Relaxed point defects in Na2BaTa2O7 (I4/mmm)

Each is one defect in a periodic cell, named by the atoms that it adds and removes. Nearby atoms may have rearranged, and its site needn't be the most stable one. Unless it was free, the lattice is the bulk crystal's, which may come from another functional.

O in place of one Ba atom (Ba8Na18O64Ta18, charge -1, atomic moments summing to 0.9 μB), loosely relaxed in r2SCAN:
108
Lattice="11.958 0 0 0 11.958 0 5.979 5.979 10.3055" pbc="T T T"
Ba 7.998 0.021 0.01
O 5.999 2.018 0.003
Ba 4.023 4.014 0
Ba 7.969 4.002 0.005
O 5.989 5.983 0.012
O 9.977 6.08 0.031
Ba 0.023 7.998 0.009
Ba 4.003 7.971 0.003
Ba 7.956 7.955 0.029
O 6.066 9.97 0.031
O 9.896 9.87 0.323
O 9.968 4 1.927
O 7.985 2.014 2.017
O 11.96 2.047 1.981
O 11.971 6.015 2.004
O 2.01 7.99 2.005
O 4.001 9.966 1.967
O 2.038 11.961 1.966
O 6.017 11.964 2
Ta 1.953 1.961 2.114
O 4.002 2.015 2.055
Ta 10 1.955 2.136
O 2.028 4.005 2.074
O 5.975 4 2.11
O 4.003 5.984 2.091
O 7.984 5.99 2.058
O 6.001 7.983 2.052
Ta 1.943 10.009 2.132
Ta 5.99 1.995 2.212
Ta 1.995 5.992 2.21
Ta 9.975 5.968 2.209
O 9.961 7.996 2.221
O 11.93 9.917 2.238
Ta 5.958 9.976 2.198
O 8.006 9.957 2.175
O 9.925 11.94 2.23
Ta 5.99 5.99 2.264
Ta 9.972 9.985 2.553
Na 3.882 3.879 3.826
O 10.035 5.793 4.038
O 13.903 6.109 4.037
Na 12.039 7.835 4.034
O 5.934 10.013 4.041
O 14.09 10.029 3.975
Na 12.103 12.074 4.02
O 13.89 13.842 3.96
O 6.048 13.861 4.041
O 10.025 14.144 3.971
Na 8.2 3.936 4.05
Na 11.775 3.915 4.068
O 6.063 6.079 4.089
Na 7.798 7.995 4.078
Na 3.83 8.139 4.058
Na 3.841 11.937 4.051
Na 7.725 11.939 4.055
O 9.931 9.984 4.351
O 3.743 3.772 5.996
Na 13.71 5.962 6.246
Na 14.085 9.975 6.245
Na 9.755 13.963 6.213
Na 13.777 13.991 6.185
O 8.28 4.008 6.296
O 12.106 3.996 6.308
Na 9.814 6.004 6.271
Na 6.144 6.105 6.325
O 8.01 7.887 6.315
O 12.001 7.874 6.266
O 3.975 8.345 6.295
Na 5.77 9.969 6.289
O 4.034 11.958 6.309
O 7.912 12.104 6.27
O 12.09 12.084 6.251
Na 5.966 13.755 6.262
Na 9.863 9.819 6.509
O 15.908 6.009 7.812
O 5.996 15.899 7.838
Ta 15.934 15.946 7.763
Ta 11.967 7.972 8.097
Ta 15.957 7.953 8.1
Ta 7.97 11.972 8.102
Ta 11.974 11.98 8.071
Ta 7.945 15.968 8.111
Ta 11.967 15.951 8.142
Ta 7.932 7.939 8.169
O 5.98 8.039 8.232
O 8.013 9.988 8.214
O 11.968 9.986 8.197
O 9.99 11.978 8.206
Ta 15.943 11.976 8.151
O 8.019 5.977 8.28
O 12.014 5.986 8.317
O 9.989 7.998 8.262
O 13.96 8.002 8.281
O 5.995 12.001 8.311
O 13.97 11.99 8.306
O 8.006 13.97 8.301
O 12.011 13.968 8.312
O 15.989 14.029 8.29
O 10.031 15.957 8.34
O 14.046 15.977 8.329
O 15.956 10.031 8.374
O 16.639 16.649 9.842
Ba 9.947 5.988 10.297
O 15.897 7.944 10.261
O 8.05 8.064 10.283
Ba 5.977 9.945 10.296
O 8 11.968 10.299
O 7.958 15.899 10.275

O in place of one Ba atom (Ba8Na18O64Ta18, charge -3, atomic moments summing to 0.9 μB), loosely relaxed in r2SCAN:
108
Lattice="11.958 0 0 0 11.958 0 5.979 5.979 10.3055" pbc="T T T"
O 2.066 2.061 0.048
Ba 3.999 3.972 0.015
O 1.954 5.968 0.035
O 6.027 5.966 0.028
O 9.974 5.975 0.023
Ba 3.998 7.971 0.017
Ba 3.96 11.955 0.018
O 5.973 1.983 0.056
O 2.073 9.882 0.057
O 5.966 9.956 0.07
Ba 7.933 11.948 0.076
O 7.977 2 2.03
O 11.952 2.037 2.044
O 9.959 3.972 1.956
O 3.994 5.969 1.969
O 9.958 7.944 2.033
O 7.984 9.922 2.03
O 11.949 9.886 2.031
O 2.056 11.949 2.05
O 3.999 1.97 2.129
O 2.016 3.978 2.091
O 5.973 3.979 2.075
O 7.966 5.956 2.096
O 11.97 5.952 2.111
O 2.007 7.962 2.085
O 5.98 7.959 2.068
O 5.993 11.945 2.116
O 9.905 11.95 2.138
Ta 1.958 1.98 2.166
Ta 5.976 2.007 2.249
Ta 9.991 1.957 2.155
Ta 1.994 5.981 2.208
Ta 5.991 5.976 2.205
Ta 9.969 5.97 2.217
Ta 5.974 9.95 2.248
Ta 1.961 9.992 2.161
O 3.997 9.951 2.161
Ta 9.993 9.998 2.163
Na 11.766 3.883 4.046
O 9.955 5.819 4.049
O 5.796 5.973 4.043
O 14.155 5.973 4.047
O 9.982 9.838 4.012
O 13.82 10.02 4.032
Na 3.779 12.047 4.01
O 13.878 13.835 4.031
O 9.969 14.093 4.001
Na 8.201 3.863 4.085
Na 3.987 4.275 4.13
Na 3.988 7.716 4.113
Na 8.058 8.3 4.108
Na 11.952 8.328 4.077
O 6.15 9.927 4.089
Na 7.729 12.001 4.091
Na 12.223 11.994 4.092
O 6.105 13.924 4.089
Na 6.391 5.982 6.194
Na 13.606 5.986 6.205
O 3.991 11.914 6.25
O 3.995 3.823 6.34
O 7.982 4.108 6.325
O 12.012 4.055 6.279
Na 9.901 6.043 6.298
O 8.02 7.813 6.321
O 11.963 7.845 6.275
O 3.991 8.123 6.332
Na 5.709 9.832 6.339
Na 14.255 9.804 6.314
Na 9.947 10.176 6.272
O 8.201 11.959 6.277
O 11.737 11.961 6.276
Na 9.937 13.782 6.272
Na 5.752 14.119 6.337
Na 14.182 14.183 6.306
O 15.028 5.97 8.002
O 5.041 5.971 8.081
Ta 11.984 7.971 8.115
Ta 7.997 11.954 8.108
Ta 11.944 11.953 8.103
Ta 15.948 11.951 8.099
Ta 11.986 15.932 8.119
Ta 16.005 7.789 8.163
Ta 7.947 7.947 8.174
O 6.024 8.245 8.239
O 6.018 11.946 8.216
O 13.923 11.944 8.218
Ta 7.944 15.962 8.176
Ta 16.004 16.113 8.168
O 12.036 5.968 8.334
O 9.983 7.908 8.311
O 13.923 8.16 8.281
O 8.094 9.969 8.26
O 11.875 9.964 8.26
O 15.945 9.981 8.31
O 8.087 13.932 8.272
O 11.888 13.935 8.278
O 15.944 13.912 8.295
O 6.021 15.654 8.258
O 13.928 15.742 8.304
O 9.984 15.98 8.301
O 7.939 5.971 8.368
O 9.978 11.952 8.406
O 15.897 7.915 10.259
Ba 17.926 9.939 10.292
Ba 13.972 9.957 10.285
Ba 13.975 13.939 10.295
Ba 17.925 13.959 10.3
O 15.902 15.96 10.274

O in place of one Ba atom (Ba8Na18O64Ta18, charge +1, atomic moments summing to 0.9 μB), loosely relaxed in r2SCAN:
108
Lattice="11.958 0 0 0 11.958 0 5.979 5.979 10.3055" pbc="T T T"
O 11.955 11.162 0.005
O 11.957 2.01 1.919
O 1.969 8.09 1.93
O 9.986 8.087 1.937
O 3.94 9.991 1.928
O 8.018 9.991 1.923
O 5.979 11.975 1.93
O 3.973 2.031 2.043
O 1.997 4.032 2.045
O 9.955 4.031 2.036
O 3.985 6.029 2.048
O 7.971 6.024 2.041
O 11.956 6.045 2.007
O 5.979 8.004 2.033
Ta 1.955 1.924 2.128
Ta 10.008 1.927 2.132
O 7.979 2.031 2.059
O 5.974 4.009 2.098
Ta 5.979 9.968 2.137
Ta 5.982 1.977 2.185
Ta 1.993 5.977 2.177
Ta 5.981 5.992 2.236
Ta 9.968 5.977 2.172
O 2.04 11.914 2.193
O 9.913 11.918 2.202
Ta 1.998 9.961 2.527
Ta 9.96 9.962 2.528
O 11.956 9.965 2.634
Na 8.104 3.841 3.844
Na 3.904 3.792 3.85
O 9.963 6.176 3.996
O 13.934 6.2 3.997
O 5.979 10.129 3.97
Na 11.961 12.263 4.01
O 5.951 13.835 4.017
O 10.136 14.037 3.965
O 13.781 14.022 3.963
Na 11.966 3.703 4.091
O 5.987 6.091 4.061
Na 11.961 7.69 4.061
Na 3.937 7.801 4.116
Na 8.026 7.797 4.115
Na 4.194 11.898 4.072
Na 7.766 11.879 4.074
O 9.585 9.84 4.266
O 14.325 9.833 4.267
O 3.602 3.87 6.025
O 8.345 3.855 6.024
Na 10.183 5.912 6.213
Na 13.747 5.898 6.211
Na 5.984 9.688 6.208
O 11.966 12.063 6.231
Na 5.982 13.666 6.235
Na 9.909 13.765 6.17
Na 14 13.767 6.172
O 11.965 4.155 6.323
Na 5.982 6.282 6.281
O 11.936 7.86 6.277
O 7.805 8.047 6.327
O 4.158 8.057 6.328
O 3.985 12.16 6.295
O 7.959 12.175 6.293
Na 9.883 9.768 6.443
Na 14.078 9.816 6.449
O 5.977 15.946 7.654
Ta 7.977 15.939 7.764
Ta 15.939 15.944 7.764
O 8.021 5.935 8.098
O 15.892 5.94 8.095
Ta 11.961 7.955 8.11
Ta 7.972 11.954 8.115
Ta 11.959 11.969 8.057
Ta 15.947 11.956 8.119
Ta 7.935 7.903 8.162
Ta 15.987 7.906 8.161
O 9.953 8.009 8.249
O 13.96 8.014 8.235
O 7.979 10.011 8.247
O 11.953 9.988 8.198
O 9.964 12.009 8.245
Ta 11.959 15.946 8.155
O 15.936 10.012 8.255
O 5.978 12.025 8.283
O 13.95 12.003 8.253
O 11.959 13.982 8.256
O 11.959 5.996 8.364
O 5.98 7.993 8.372
O 7.948 14.068 8.36
O 15.965 14.068 8.352
O 9.92 15.969 8.362
O 13.997 15.97 8.368
Ba 9.914 5.987 10.299
Ba 14.005 5.988 10.299
O 8.044 7.999 10.298
O 11.959 8.01 10.3
O 15.865 7.997 10.299
Ba 5.98 9.928 10.298
Ba 9.985 9.989 10.299
Ba 13.93 9.989 10.3
O 7.98 12 10.299
O 11.955 11.997 10.3
O 15.935 12.004 10.298
Ba 5.98 13.884 10.298
Ba 9.982 13.937 10.298
Ba 13.933 13.936 10.299
O 11.956 15.941 10.298
O 7.119 16.38 10.294
O 16.789 16.378 10.295

O in place of one Ta atom (Ba9Na18O64Ta17, charge -1, atomic moments summing to 1.7 μB), loosely relaxed in r2SCAN:
108
Lattice="11.958 0 0 0 11.958 0 5.979 5.979 10.3055" pbc="T T T"
Ba 3.986 0.031 0.004
O 2.011 2.068 0.036
Ba 4.021 4.03 0.073
O 9.978 6.026 0.053
O 6.013 6.013 0.394
O 12.032 6.022 1.939
O 6.011 12.004 1.93
O 11.966 2.037 2.031
O 7.989 2.057 2.006
O 10.005 4.016 2.02
O 2.042 7.998 2.03
O 9.977 8.002 1.995
O 7.991 10.021 1.986
O 11.971 10.003 1.974
O 1.992 11.991 1.987
O 9.987 11.999 2.024
O 5.997 8.042 2.132
Ta 9.955 9.955 2.15
O 4.003 10.052 2.052
O 4.001 2.013 2.163
Ta 9.965 2.009 2.195
O 2.019 4.015 2.195
O 3.97 5.991 2.22
O 8.019 5.992 2.249
Ta 9.971 5.997 2.174
Ta 2.002 9.959 2.16
Ta 5.992 9.966 2.186
Ta 1.975 1.984 2.266
Ta 5.997 1.974 2.259
O 5.978 3.988 2.312
Ta 2.002 6.006 2.329
Ta 5.997 5.959 2.33
Na 11.943 11.696 3.922
Na 3.949 3.924 4.015
Na 11.756 4 4.037
O 10.249 6.037 4.002
O 10.014 10.007 3.983
O 6.086 10.142 4.02
O 13.911 10.087 4
Na 3.889 11.812 4.017
O 9.979 14.045 4.041
Na 7.959 3.748 4.052
O 13.856 6.162 4.137
Na 4.055 7.72 4.104
Na 11.865 7.813 4.077
Na 7.751 7.894 4.065
Na 7.87 11.867 4.051
O 6.156 13.807 4.081
O 13.856 13.831 4.105
O 5.952 6.263 4.201
O 4.112 4.035 6.235
O 11.903 4.315 6.227
Na 9.907 5.825 6.204
Na 13.932 9.563 6.162
Na 9.773 9.719 6.165
Na 5.698 9.91 6.212
O 11.911 11.007 6.202
O 8.333 11.949 6.222
O 4.155 11.955 6.204
O 8.019 4.134 6.253
Na 6.005 5.804 6.342
Na 13.839 5.784 6.314
O 8.104 7.981 6.267
O 11.971 8.056 6.295
O 3.924 8.168 6.278
Na 5.684 13.939 6.259
Na 9.863 13.922 6.327
Na 13.649 13.532 6.423
O 11.831 11.262 7.484
Ta 7.956 11.953 8.014
Ta 15.935 11.951 8.038
O 11.868 14.06 7.972
Ta 11.928 15.895 8.034
Ta 11.942 7.924 8.123
Ta 7.97 7.989 8.098
Ta 15.937 8.002 8.116
Ta 15.933 15.946 8.075
Ta 7.977 15.965 8.092
O 15.894 6.03 8.218
O 5.983 7.943 8.224
O 7.884 9.975 8.216
O 14.103 12.011 8.213
O 7.964 14.003 8.17
O 16.027 13.997 8.229
O 13.959 15.982 8.19
O 7.985 6.03 8.316
O 11.995 6.069 8.345
O 9.977 8.064 8.307
O 13.938 8.12 8.291
O 16.064 9.995 8.318
O 11.892 10.114 8.311
O 6.035 12.039 8.293
O 5.994 16.049 8.272
O 9.952 16.061 8.282
O 9.728 11.962 8.714
Ba 13.844 13.864 10.179
Ba 5.984 6.009 10.289
Ba 13.961 5.995 10.285
O 15.96 8.005 10.289
O 11.963 8.138 10.298
Ba 5.997 9.99 10.3
Ba 13.915 10.1 10.265
O 8.027 11.979 10.301
Ba 10.081 13.941 10.277
Ba 5.986 13.975 10.264
O 11.983 15.941 10.269
O 7.998 15.95 10.3
O 15.943 15.979 10.257

O in place of one Ta atom (Ba9Na18O64Ta17, charge -3), loosely relaxed in r2SCAN:
108
Lattice="11.958 0 0 0 11.958 0 5.979 5.979 10.3055" pbc="T T T"
Ba 11.96 0.023 0.016
O 2.021 2.038 0.041
O 9.927 2.06 0.048
Ba 0.008 8.003 0.016
O 2.001 10.015 0.001
Ba 11.952 4.032 0.058
O 9.993 6.006 0.135
O 1.975 6.007 0.176
O 5.961 6.002 0.36
O 4.007 10.049 1.942
O 5.984 12.019 1.877
O 11.971 2.043 2.014
O 2.03 8.013 1.997
O 9.96 8.015 2.034
O 7.96 10.031 1.954
O 9.992 11.988 1.975
O 3.975 2.04 2.066
O 7.977 2.011 2.143
O 7.979 5.991 2.094
Ta 5.972 9.992 2.148
O 11.969 10.01 2.102
O 1.98 11.988 2.071
Ta 1.988 1.997 2.244
Ta 5.97 2.02 2.231
Ta 9.948 1.998 2.244
O 2.005 4.017 2.163
O 9.972 4 2.183
Ta 1.97 5.995 2.244
Ta 9.928 5.995 2.219
O 11.943 6.034 2.154
O 5.972 8.042 2.159
Ta 2.017 9.958 2.19
Ta 9.922 9.959 2.154
O 5.98 3.997 2.266
O 3.977 6 2.256
Ta 5.937 6.012 2.31
Na 11.75 11.794 3.834
Na 11.917 7.689 4.034
O 14.174 9.914 4.012
O 9.861 10.091 3.987
O 5.988 10.234 3.974
Na 4.138 11.867 4.025
Na 7.839 11.878 4.021
Na 11.914 3.676 4.121
Na 3.868 3.81 4.063
Na 7.909 4.292 4.06
O 9.864 6.152 4.074
O 13.919 6.221 4.092
Na 7.932 7.703 4.112
Na 3.732 7.914 4.101
O 5.898 13.762 4.053
O 10.167 13.811 4.074
O 13.901 13.972 4.094
O 6.201 6.092 4.175
O 12.294 11.452 5.968
Na 9.569 9.728 6.137
O 11.952 4.379 6.226
O 11.854 7.741 6.234
Na 5.933 9.876 6.198
O 4.08 11.907 6.236
O 7.915 11.873 6.234
O 4.128 4.122 6.253
O 7.858 4.124 6.267
Na 5.921 5.848 6.342
Na 10.09 5.865 6.261
Na 13.776 5.903 6.275
O 4.075 8.123 6.303
O 7.901 8.137 6.318
Na 14.094 10.022 6.278
Na 5.993 13.928 6.284
Na 13.642 13.309 6.426
Na 10.553 13.049 6.51
O 11.45 10.744 6.873
O 12.239 10 7.912
Ta 11.931 7.939 8.041
O 11.991 14.093 7.999
Ta 11.955 15.93 8.03
Ta 15.937 8.012 8.135
Ta 7.954 11.967 8.067
Ta 15.967 11.974 8.071
Ta 7.973 15.961 8.087
Ta 15.951 15.971 8.08
Ta 7.939 8.014 8.161
O 13.949 8 8.237
O 7.863 14.015 8.232
O 16.046 14.022 8.227
O 9.95 16.036 8.243
O 13.981 16.068 8.217
O 15.966 6.044 8.29
O 8.015 6.056 8.286
O 9.972 8.146 8.26
O 16.001 9.99 8.344
O 14.144 12.051 8.326
O 5.988 16.084 8.328
O 11.947 6.063 8.417
O 5.978 7.98 8.362
O 7.894 9.998 8.368
O 5.986 12.025 8.438
O 9.765 12.051 8.402
Ba 10.025 10.113 10.245
Ba 13.869 10.128 10.223
Ba 10.039 13.902 10.209
Ba 13.845 13.876 10.184
Ba 9.967 6.024 10.292
Ba 13.945 6.028 10.28
O 11.968 8.168 10.297
O 11.97 15.913 10.255
O 15.942 15.969 10.3

O in place of one Ta atom (Ba9Na18O64Ta17, charge -5), loosely relaxed in r2SCAN:
108
Lattice="11.958 0 0 0 11.958 0 5.979 5.979 10.3055" pbc="T T T"
Ba 3.96 0.015 0.003
Ba 11.954 3.991 0.005
Ba 11.949 11.973 0.037
O 1.979 2.018 0.09
O 9.946 1.999 0.058
O 2.035 6 0.11
O 9.95 6.007 0.051
O 5.988 9.921 0.067
O 1.994 9.973 0.07
O 9.954 9.968 0.062
O 5.955 5.967 0.356
O 5.98 11.99 1.917
O 3.997 2.018 1.974
O 7.949 2.009 1.999
O 9.964 4.012 1.983
O 11.948 5.997 2.028
O 2.005 7.981 2.037
O 9.991 7.978 2.034
O 3.989 10.006 2.007
O 7.958 9.978 2.027
O 1.981 4.016 2.056
O 7.985 6.025 2.091
O 11.957 9.999 2.133
O 1.976 11.98 2.138
Ta 2.011 2.031 2.235
Ta 5.972 2.011 2.167
Ta 9.92 2.038 2.233
O 11.949 2.012 2.171
O 5.97 3.981 2.211
Ta 1.973 5.993 2.213
Ta 9.929 5.992 2.157
O 5.945 8.006 2.209
Ta 9.927 9.943 2.224
Ta 2.009 9.951 2.211
Ta 5.966 9.967 2.164
O 9.962 11.979 2.153
O 3.97 5.983 2.294
Ta 5.947 5.993 2.32
Na 11.942 11.978 3.601
Na 11.856 4.107 4.036
O 10.008 5.963 4.019
O 14.122 9.858 4.042
O 5.968 10.198 4.005
Na 4.144 11.942 4.009
Na 7.797 11.909 4.003
O 5.945 13.794 4.009
O 9.776 14.174 4.048
Na 3.922 3.857 4.066
Na 7.974 4.055 4.082
O 13.798 6.039 4.065
Na 11.855 7.773 4.066
Na 7.98 7.868 4.09
Na 3.77 8.044 4.105
O 9.829 9.838 4.052
O 14.169 14.109 4.055
O 6.227 5.972 4.168
O 11.955 12.156 5.651
Na 10.365 10.737 6.128
Na 13.637 10.824 6.074
Na 5.942 9.979 6.234
O 4.205 11.9 6.226
O 7.733 11.935 6.212
O 4.11 4.124 6.255
O 7.929 4.133 6.288
O 11.923 4.226 6.253
Na 10.025 5.908 6.265
Na 13.758 5.924 6.292
Na 5.984 6.051 6.348
O 11.862 7.497 6.252
O 4.232 7.926 6.278
O 7.801 7.911 6.299
Na 10.466 13.596 6.346
Na 5.955 13.721 6.252
Na 13.41 13.623 6.358
O 12.801 9.71 7.816
O 11.346 9.852 7.942
Ta 11.952 7.917 8.025
Ta 7.959 11.954 8.036
Ta 7.963 7.972 8.115
Ta 15.944 7.956 8.092
Ta 15.945 11.953 8.057
Ta 7.954 15.953 8.101
Ta 11.947 15.974 8.086
Ta 15.967 15.959 8.072
O 14.028 7.649 8.186
O 9.789 12.042 8.205
O 14.118 12.072 8.213
O 16.051 13.993 8.229
O 11.96 14.138 8.236
O 13.989 16.045 8.239
O 16.09 5.968 8.349
O 9.896 7.814 8.3
O 15.946 9.936 8.295
O 7.929 9.954 8.297
O 7.875 13.988 8.254
O 9.93 16.016 8.297
O 7.883 5.983 8.373
O 5.98 7.976 8.414
O 5.987 15.969 8.362
O 11.935 5.986 8.522
O 5.979 11.966 8.461
Ba 9.998 10.076 10.225
Ba 13.879 10.096 10.215
Ba 10.052 13.85 10.165
Ba 13.849 13.859 10.164
Ba 13.972 5.982 10.302
O 11.981 8.136 10.273
Ba 5.979 13.963 10.304

O in place of one Ta atom (Ba9Na18O64Ta17, charge -2, atomic moments summing to 0.9 μB), loosely relaxed in r2SCAN:
108
Lattice="11.958 0 0 0 11.958 0 5.979 5.979 10.3055" pbc="T T T"
Ba 3.971 0.018 0
Ba 11.957 0.021 0.013
O 2.022 2.034 0.035
Ba 11.962 7.989 0.009
O 2 10.003 0
O 9.93 2.051 0.051
Ba 11.953 4.034 0.052
O 1.999 6.003 0.142
O 9.989 6.015 0.126
O 5.972 5.972 0.347
O 5.981 12.01 1.871
O 11.967 2.033 2.023
O 2.025 8.007 2.01
O 9.959 8.016 2.048
O 4 10.033 1.976
O 7.964 10.026 1.985
O 9.992 11.989 1.995
O 3.975 2.023 2.074
O 7.972 2.007 2.12
O 2.01 4.006 2.147
O 7.984 5.993 2.111
O 11.951 6.019 2.124
O 11.966 10.005 2.073
O 1.978 11.983 2.06
Ta 1.986 1.991 2.248
Ta 5.969 2.012 2.242
Ta 9.95 2.002 2.238
O 9.962 3.998 2.154
Ta 1.972 5.993 2.237
O 3.977 5.999 2.243
Ta 9.936 5.997 2.219
O 5.972 8.03 2.165
Ta 2.011 9.954 2.196
Ta 5.974 9.978 2.164
Ta 9.929 9.96 2.178
O 5.971 3.98 2.261
Ta 5.941 6.001 2.305
Na 11.79 11.855 3.816
O 14.088 9.947 4.03
O 9.915 10.097 4.016
O 5.987 10.227 3.985
Na 4.147 11.886 4.022
Na 7.814 11.916 4.016
Na 11.942 3.768 4.086
Na 3.884 3.888 4.051
Na 7.917 4.247 4.058
O 9.916 6.126 4.075
O 13.914 6.17 4.085
Na 7.941 7.669 4.121
Na 11.934 7.725 4.056
Na 3.764 7.882 4.097
O 5.92 13.743 4.058
O 10.138 13.842 4.082
O 13.876 13.94 4.099
O 6.176 6.057 4.178
Na 9.396 9.883 6.15
O 12.258 11.469 6.07
O 11.957 4.352 6.237
Na 5.917 9.866 6.206
O 4.071 11.869 6.237
O 7.925 11.889 6.237
O 4.091 4.129 6.258
O 7.884 4.08 6.269
Na 5.953 5.832 6.349
Na 10.097 5.856 6.264
Na 13.832 5.862 6.269
O 11.922 7.76 6.26
O 4.038 8.14 6.311
O 7.891 8.134 6.312
Na 14.261 9.996 6.275
Na 6.005 13.922 6.294
Na 13.712 13.437 6.433
Na 10.183 13.471 6.427
O 11.506 10.749 6.885
O 12.246 10.072 7.842
O 11.949 14.048 7.95
Ta 11.961 15.879 8.036
Ta 11.942 7.878 8.081
Ta 15.942 8.005 8.148
Ta 7.969 11.962 8.08
Ta 15.965 11.967 8.075
Ta 7.982 15.957 8.098
Ta 15.945 15.961 8.088
Ta 7.946 8.003 8.155
O 9.982 8.151 8.249
O 7.914 14.003 8.241
O 16.035 14.013 8.211
O 9.955 16.019 8.245
O 13.97 16.027 8.233
O 8.022 6.045 8.274
O 15.931 6.041 8.289
O 13.935 8.049 8.266
O 9.81 12 8.323
O 14.132 12.037 8.31
O 5.986 16.068 8.312
O 11.935 6.038 8.42
O 5.975 7.965 8.352
O 7.892 9.99 8.351
O 16.009 9.987 8.356
O 5.991 12.035 8.419
Ba 10.058 13.869 10.2
Ba 13.853 13.86 10.195
Ba 13.96 5.999 10.296
O 11.96 8.174 10.263
Ba 10.015 10.096 10.266
Ba 13.896 10.119 10.255
O 11.967 15.892 10.254
O 15.943 15.965 10.304

O in place of one Ta atom (Ba9Na18O64Ta17, charge -4, atomic moments summing to 0.8 μB), loosely relaxed in r2SCAN:
108
Lattice="11.958 0 0 0 11.958 0 5.979 5.979 10.3055" pbc="T T T"
Ba 11.951 0.015 0.002
Ba 0.003 3.993 0.003
O 2.004 9.966 0.04
O 9.953 9.96 0.038
O 1.998 2.024 0.078
O 9.949 2.009 0.056
O 2.041 5.99 0.123
O 9.955 6 0.057
O 5.996 9.922 0.059
O 5.959 5.954 0.364
O 5.985 11.99 1.906
O 3.989 2.019 2.013
O 9.977 3.998 2.038
O 11.949 5.99 2.042
O 3.987 9.991 2.02
O 7.964 2.007 2.06
O 11.962 1.991 2.107
O 1.993 4.003 2.117
O 7.992 6.003 2.086
O 2.012 7.985 2.056
O 9.987 7.981 2.066
O 7.97 9.985 2.058
O 11.964 9.996 2.054
O 1.97 11.97 2.069
O 9.986 11.974 2.077
Ta 2 2.006 2.225
Ta 5.974 2.014 2.178
Ta 9.939 2.016 2.229
O 5.963 3.98 2.24
Ta 1.97 5.988 2.229
Ta 9.93 5.989 2.163
O 5.97 8.003 2.205
Ta 2.003 9.955 2.176
Ta 5.967 9.965 2.172
Ta 9.934 9.951 2.196
O 3.972 5.99 2.313
Ta 5.939 5.995 2.326
Na 11.926 11.89 3.673
Na 11.816 4.147 4.03
O 9.984 5.97 4.029
O 9.997 9.976 4.035
O 14.015 9.96 4.028
O 5.958 10.23 4.001
Na 7.709 11.942 3.998
Na 4.18 11.955 4.003
O 5.919 13.765 4.017
Na 3.924 3.772 4.055
Na 7.957 4.195 4.066
O 13.793 6.088 4.075
Na 7.973 7.739 4.089
Na 11.849 7.788 4.056
Na 3.62 8.034 4.124
O 9.96 14.023 4.068
O 14.064 13.953 4.071
O 6.288 5.977 4.165
O 11.949 12.201 5.816
Na 13.796 10.758 6.137
O 4.075 4.089 6.246
O 11.906 7.499 6.243
Na 5.946 9.924 6.215
Na 10.126 10.717 6.16
O 4.19 11.881 6.224
O 7.801 11.907 6.214
O 7.958 4.069 6.27
O 11.932 4.197 6.256
Na 10.067 5.917 6.286
Na 13.751 5.916 6.297
Na 5.95 6.061 6.343
O 4.193 7.956 6.273
O 7.815 7.97 6.287
Na 5.977 13.778 6.271
Na 13.539 13.749 6.423
Na 10.346 13.755 6.412
O 11.256 9.821 7.85
O 12.729 9.776 7.811
Ta 11.953 7.931 8.012
Ta 7.971 11.957 8.048
Ta 7.973 7.976 8.105
Ta 15.941 7.968 8.097
Ta 15.952 11.956 8.058
Ta 7.959 15.952 8.09
Ta 11.952 15.963 8.099
Ta 15.965 15.955 8.07
O 14.018 7.716 8.216
O 9.805 12.069 8.2
O 14.114 12.079 8.175
O 16.053 13.988 8.227
O 11.959 14.12 8.214
O 13.987 16.027 8.236
O 7.874 5.981 8.325
O 16.071 5.975 8.314
O 9.903 7.772 8.275
O 15.949 9.948 8.304
O 7.961 9.958 8.31
O 7.873 13.982 8.252
O 5.986 15.969 8.327
O 9.937 16.015 8.285
O 5.982 7.987 8.392
O 5.988 11.966 8.436
O 11.954 5.99 8.495
Ba 10.02 10.072 10.222
Ba 13.879 10.089 10.212
Ba 13.839 13.844 10.157
Ba 10.061 13.85 10.166
Ba 9.95 5.993 10.299
Ba 13.972 5.986 10.295
O 11.975 8.141 10.288
Ba 5.981 13.953 10.293
